Relaxed structures: P-43m Cu3NbS4(110) on Fd-3m Si(110)

1 cell of Cu3NbS4(110) on 2 of Si(110), with [001] along [001]; the film is strained by −0.3% and −0.3% in the plane and +0.3% along its normal. The learned potential PET-MAD placed the film on the substrate, for up to three pairs of terminations. DFT then relaxed up to 6 Å on each side of the interface, with the rest of the substrate held and the rest of the film rigid, and the same atoms of each slab alone.

The interface (15 Cu, 4 H, 5 Nb, 20 S and 48 Si atoms), relaxed in r2SCAN+rVV10:
92
Lattice="0 5.431 0 -7.6806 0 0 0 0 57.6" pbc="T T F"
H -7.673 2.223 7.287
H -3.832 2.223 7.287
H -5.749 4.58 7.287
H -1.909 4.58 7.287
Si -5.753 0.02 8.503
Si -1.913 0.02 8.503
Si -7.672 1.355 8.504
Si -3.832 1.355 8.504
Si -7.675 2.723 10.403
Si -3.835 2.723 10.403
Si -5.754 4.077 10.402
Si -1.914 4.077 10.402
Si -5.758 0.004 12.317
Si -1.918 0.004 12.317
Si -7.677 1.359 12.316
Si -3.836 1.359 12.316
Si -3.84 2.716 14.23
Si 0 2.716 14.23
Si -5.76 4.073 14.23
Si -1.92 4.073 14.23
Si -5.76 0 16.15
Si -1.92 0 16.15
Si -3.84 1.358 16.15
Si 0 1.358 16.15
Si -3.84 2.716 18.071
Si 0 2.716 18.071
Si -5.76 4.073 18.071
Si -1.92 4.073 18.071
Si -5.76 0 19.991
Si -1.92 0 19.991
Si -3.84 1.358 19.991
Si 0 1.358 19.991
Si -3.84 2.716 21.911
Si 0 2.716 21.911
Si -5.76 4.073 21.911
Si -1.92 4.073 21.911
Si -5.76 0 23.831
Si -1.92 0 23.831
Si -3.84 1.358 23.831
Si 0 1.358 23.831
Si -5.777 4.07 25.736
Si -7.672 2.708 25.764
Si -3.855 2.712 25.765
Si -1.91 4.065 25.764
Si -1.884 0.14 27.619
Si -3.887 1.285 27.637
Si -5.818 5.393 27.674
Si -7.648 1.453 27.76
Si -1.869 3.718 28.931
Si -3.823 2.624 29.532
Si -5.733 3.968 29.533
Si -0.021 2.629 29.84
Cu -2.057 2.575 31.074
S -4.816 5.161 31.166
Nb -4.393 3.507 32.834
S -6.285 2.261 33.051
Cu -4.533 0.857 33.225
S -2.538 2.041 33.163
S -4.357 4.771 34.839
Cu -6.255 3.531 34.913
Cu -2.471 3.499 34.907
S -0.534 4.856 34.954
Cu -0.532 0.805 36.844
S -6.324 2.19 36.839
S -2.416 2.183 36.843
Nb -0.53 3.521 36.84
S -0.526 4.848 38.733
Cu -6.288 3.513 38.774
Cu -2.447 3.517 38.772
S -4.365 4.849 38.815
Cu -4.373 0.805 40.709
S -6.256 2.183 40.708
S -2.484 2.19 40.704
Nb -4.37 3.521 40.705
Cu -6.287 3.517 42.637
Cu -2.448 3.513 42.639
S -4.366 4.848 42.598
S -0.525 4.849 42.68
Cu -0.532 0.805 44.573
S -6.324 2.19 44.569
S -2.416 2.183 44.573
Nb -0.53 3.521 44.57
Cu -6.299 3.457 46.532
Cu -2.496 3.558 46.463
S -0.535 4.852 46.457
S -4.415 4.825 46.581
S -2.419 2.192 48.322
Cu -4.294 0.809 48.407
S -6.193 2.149 48.434
Nb -4.377 3.524 48.499
Cu -2.238 3.762 49.876
S -4.036 4.955 50.326

The strained slab of P-43m Cu3NbS4(110) alone (15 Cu, 5 Nb and 20 S atoms), relaxed in r2SCAN+rVV10:
40
Lattice="0 5.431 0 -7.6806 0 0 0 0 33.6" pbc="T T F"
S -4.032 4.992 7.186
Cu -2.256 3.758 7.59
Nb -4.375 3.571 9.018
Cu -4.28 0.854 9.106
S -6.193 2.184 9.065
S -2.412 2.241 9.187
S -4.41 4.874 10.944
Cu -6.292 3.496 10.968
Cu -2.503 3.595 11.043
S -0.532 4.89 11.047
Cu -0.529 0.841 12.937
S -6.321 2.227 12.933
S -2.412 2.219 12.937
Nb -0.526 3.558 12.934
S -0.523 4.884 14.826
Cu -6.285 3.549 14.868
Cu -2.444 3.553 14.866
S -4.362 4.885 14.909
Cu -4.37 0.841 16.802
S -6.253 2.219 16.802
S -2.481 2.227 16.798
Nb -4.367 3.558 16.799
Cu -2.445 3.549 18.733
Cu -6.284 3.553 18.731
S -4.363 4.884 18.691
S -0.522 4.885 18.774
Cu -0.529 0.841 20.667
S -6.321 2.227 20.662
S -2.412 2.219 20.666
Nb -0.526 3.558 20.663
Cu -6.296 3.493 22.625
Cu -2.493 3.595 22.556
S -0.532 4.888 22.55
S -4.412 4.861 22.674
S -2.416 2.229 24.415
Cu -4.291 0.845 24.5
S -6.19 2.185 24.527
Nb -4.374 3.561 24.592
Cu -2.235 3.798 25.97
S -4.033 4.991 26.419
